Relaxed crystal structures

Ni5Pt6 (P1), relaxed in r2SCAN:
{"group": "P1", "cell": {"a": 4.587, "b": 5.988, "c": 6.02, "alpha": 107.52, "beta": 104.83, "gamma": 97.57}, "sites": [["Ni", "1a", 0, 0, 0], ["Ni", "1a", 0.0936, 0.8238, 0.3613], ["Ni", "1a", 0.3593, 0.2673, 0.4498], ["Ni", "1a", 0.7317, 0.5494, 0.9075], ["Ni", "1a", 0.9136, 0.1846, 0.6322], ["Pt", "1a", 0.1878, 0.6267, 0.7243], ["Pt", "1a", 0.2649, 0.4516, 0.0836], ["Pt", "1a", 0.4604, 0.099, 0.8083], ["Pt", "1a", 0.5435, 0.9146, 0.1849], ["Pt", "1a", 0.6535, 0.74, 0.5504], ["Pt", "1a", 0.8241, 0.3625, 0.2752]]}
